Relaxed surfaces of CoSi (Pnma)

Miller indices refer to the conventional cell with roughly a = 5.2 Å, b = 2.9 Å, c = 6.0 Å. A slab's termination, or an adsorbate's site, needn't be the most stable one. Unless it was free, the lattice is the bulk crystal's, which may come from another functional.

A (011) slab (16 Co and 16 Si atoms), relaxed in r2SCAN:
32
Lattice="5.2717 0 0 0 6.6344 0 0 0 23.537" pbc="T T F"
Si 3.62 0.668 7.272
Si 4.287 3.985 7.272
Co 0.012 2.03 7.799
Co 2.624 5.347 7.799
Co 2.715 2.591 8.018
Co 5.192 5.908 8.018
Si 1.605 0.655 8.555
Si 1.031 3.972 8.555
Si 4.284 2.671 9.676
Si 3.624 5.988 9.676
Co 0.026 0.73 10.332
Co 2.61 4.047 10.332
Co 2.651 1.274 10.582
Co 5.257 4.591 10.582
Si 0.994 2.663 11.273
Si 1.642 5.98 11.273
Si 4.277 1.385 12.264
Si 3.63 4.703 12.264
Co 2.621 2.774 12.955
Co 0.015 6.092 12.955
Co 2.662 0.001 13.205
Co 5.245 3.318 13.205
Si 0.988 1.377 13.86
Si 1.648 4.695 13.86
Si 4.24 0.076 14.982
Si 3.667 3.394 14.982
Co 2.556 1.458 15.518
Co 0.079 4.775 15.518
Co 5.259 2.018 15.738
Co 2.648 5.336 15.738
Si 0.984 0.064 16.265
Si 1.651 3.381 16.265

A (101) slab (12 Co and 12 Si atoms), relaxed in r2SCAN:
24
Lattice="2.9289 0 0 0 7.9516 0 0 0 24.86" pbc="T T F"
Si 0.732 6.957 7.055
Si 0.732 2.525 7.454
Co 2.197 0.753 7.678
Co 0.732 4.772 7.76
Co 2.197 3.059 9.223
Co 0.732 7.075 9.313
Si 2.197 5.325 9.463
Si 2.197 0.816 9.94
Si 0.732 2.668 10.958
Si 0.732 6.104 11.441
Co 2.197 4.358 11.63
Co 0.732 0.419 11.663
Co 0.732 2.632 13.23
Co 2.197 6.572 13.197
Si 2.197 0.886 13.419
Si 2.197 4.323 13.902
Si 0.732 6.175 14.919
Si 0.732 1.665 15.397
Co 2.197 7.867 15.547
Co 0.732 3.931 15.637
Co 2.197 2.218 17.1
Co 0.732 6.237 17.182
Si 2.197 4.465 17.406
Si 2.197 0.033 17.804

A (010) slab (16 Co and 16 Si atoms), relaxed in r2SCAN:
32
Lattice="5.2717 0 0 0 5.9529 0 0 0 24.2711" pbc="T T F"
Co 2.569 4.193 7.118
Co 5.205 4.737 7.117
Si 1.625 0.264 7.16
Si 4.26 2.712 7.16
Si 1.008 3.314 8.44
Si 3.644 5.615 8.44
Co 0.014 1.183 8.463
Co 2.649 1.794 8.463
Si 1.648 0.351 9.945
Si 4.284 2.625 9.945
Co 2.614 4.16 9.938
Co 5.25 4.769 9.938
Co 0.016 1.176 11.389
Co 2.652 1.8 11.389
Si 0.987 3.346 11.396
Si 3.623 5.583 11.396
Si 1.649 0.37 12.875
Si 4.285 2.607 12.875
Co 2.62 4.153 12.882
Co 5.256 4.777 12.882
Co 0.022 1.184 14.333
Co 2.657 1.793 14.333
Si 0.988 3.328 14.326
Si 3.623 5.602 14.326
Si 1.628 0.338 15.831
Si 4.264 2.638 15.831
Co 2.622 4.159 15.808
Co 5.258 4.77 15.808
Si 1.011 3.241 17.111
Si 3.647 5.689 17.111
Co 0.067 1.216 17.153
Co 2.703 1.76 17.154

A (111) slab (20 Co and 20 Si atoms), relaxed in r2SCAN:
40
Lattice="6.0307 0 0 1.4225 6.4802 0 0 0 25.5503" pbc="T T F"
Co 1.584 5.613 7.277
Si 5.537 6.309 7.792
Co 4.036 4.574 8.003
Si 2.008 3.58 8.059
Si 5.427 2.825 8.216
Si 1.756 0.366 8.25
Co 3.388 1.915 8.337
Co 5.661 0.798 9.172
Co 6.371 4.591 9.315
Si 4.231 5.221 10.104
Co 2.63 3.582 10.318
Si 6.543 2.608 10.426
Co 1.969 0.885 10.531
Si 4.088 1.84 10.47
Si 1.798 5.726 10.695
Co 5.699 6.286 11.476
Co 4.944 3.633 11.715
Si 2.815 4.197 12.488
Co 1.226 2.558 12.643
Si 2.671 0.814 12.758
Si 5.123 1.619 12.792
Co 1.959 6.356 12.907
Si 6.402 4.716 13.063
Co 4.272 5.281 13.835
Co 3.517 2.628 14.075
Si 1.388 3.188 14.855
Co 5.825 1.548 15.019
Si 3.706 0.594 15.081
Si 2.673 6.306 15.125
Co 6.586 5.332 15.233
Si 4.985 3.693 15.446
Co 2.845 4.323 16.235
Co 2.133 1.636 16.378
Co 4.406 0.519 17.213
Si 6.038 2.068 17.3
Si 3.789 6.089 17.335
Co 5.181 4.34 17.547
Si 1.178 5.334 17.492
Si 3.679 2.604 17.759
Co 1.601 3.301 18.274
